Relaxed surfaces of ZrMg2Se4 (Cmmm)

Miller indices refer to the conventional cell with roughly a = 7.7 Å, b = 11.0 Å, c = 3.8 Å. A slab's termination, or an adsorbate's site, needn't be the most stable one. Unless it was free, the lattice is the bulk crystal's, which may come from another functional.

A (010) slab (12 Mg, 24 Se and 6 Zr atoms), relaxed in r2SCAN+rVV10:
42
Lattice="3.8274 0 0 0 15.4318 0 0 0 31.4537" pbc="T T F"
Se 1.914 5.932 7.475
Se 1.914 9.572 7.509
Zr 0 7.75 7.883
Se 0 15.42 9.743
Mg 1.914 5.664 10.142
Se 0 3.724 10.203
Mg 1.914 9.78 10.192
Se 0 11.708 10.282
Mg 1.914 1.669 10.373
Se 0 7.726 10.427
Mg 1.914 13.759 10.435
Zr 0 3.805 12.901
Se 1.914 5.699 12.904
Se 1.914 1.894 13.006
Se 1.914 9.728 12.972
Zr 0 11.619 12.981
Se 1.914 13.529 13.074
Se 0 3.852 15.615
Mg 1.914 5.779 15.644
Mg 1.914 1.929 15.727
Se 0 7.71 15.743
Mg 1.914 9.645 15.727
Se 0 11.579 15.71
Se 0 0.006 15.838
Mg 1.914 13.51 15.81
Se 1.914 1.964 18.447
Se 1.914 5.761 18.379
Zr 0 7.671 18.473
Se 1.914 9.562 18.482
Se 1.914 13.59 18.55
Zr 0 0.053 18.553
Mg 1.914 5.531 21.019
Se 0 11.564 21.026
Mg 1.914 2.189 21.08
Se 0 7.582 21.172
Se 0 0.134 21.251
Mg 1.914 9.51 21.262
Mg 1.914 13.626 21.312
Se 0 3.87 21.71
Zr 0 11.54 23.57
Se 1.914 9.718 23.945
Se 1.914 13.358 23.979

A (010) slab (6 Mg, 12 Se and 3 Zr atoms), relaxed in r2SCAN+rVV10 with the first 7 atoms held:
21
Lattice="3.8274 0 0 0 7.7159 0 0 0 28.7458" pbc="T T F"
Mg 1.914 1.929 13.019
Se 0 3.858 12.985
Mg 1.914 5.787 13.019
Se 0 0 13.053
Zr 0 0 15.761
Se 1.914 1.901 15.761
Se 1.914 5.814 15.761
Se 0 0 7.062
Se 0 3.858 7.539
Mg 1.914 1.718 7.691
Mg 1.914 5.998 7.691
Zr 0 3.858 10.222
Se 1.914 1.951 10.31
Se 1.914 5.765 10.31
Se 0 3.858 18.331
Se 0 0 18.474
Mg 1.914 1.881 18.566
Mg 1.914 5.835 18.566
Zr 0 3.858 20.895
Se 1.914 2.039 21.263
Se 1.914 5.677 21.263

A (201) slab (8 Mg, 16 Se and 4 Zr atoms), relaxed in r2SCAN+rVV10:
28
Lattice="7.7209 0 0 -0.0709 7.7206 0 0 0 23.19" pbc="T T F"
Se 5.609 5.661 7.048
Se 5.686 1.983 7.44
Se 1.931 5.704 7.44
Se 1.966 1.984 7.51
Mg 7.558 4.014 7.692
Mg 3.945 7.595 7.692
Zr 3.872 3.908 7.811
Mg 5.768 1.902 10.12
Mg 1.849 5.785 10.12
Zr 1.827 1.844 10.155
Se 3.814 0.02 10.311
Se -0.015 3.814 10.311
Se 7.623 7.693 10.274
Se 3.79 3.825 10.359
Se 5.757 5.81 12.831
Se 1.924 1.942 12.916
Se 5.805 1.895 12.879
Se 1.841 5.822 12.879
Zr 0.07 0.071 13.035
Mg 3.851 0.013 13.07
Mg -0.023 3.851 13.07
Zr 5.675 5.728 15.379
Mg 5.603 2.041 15.498
Mg 1.989 5.621 15.498
Se 7.581 7.651 15.68
Se 7.617 3.931 15.75
Se 3.861 7.652 15.75
Se 3.938 3.975 16.142
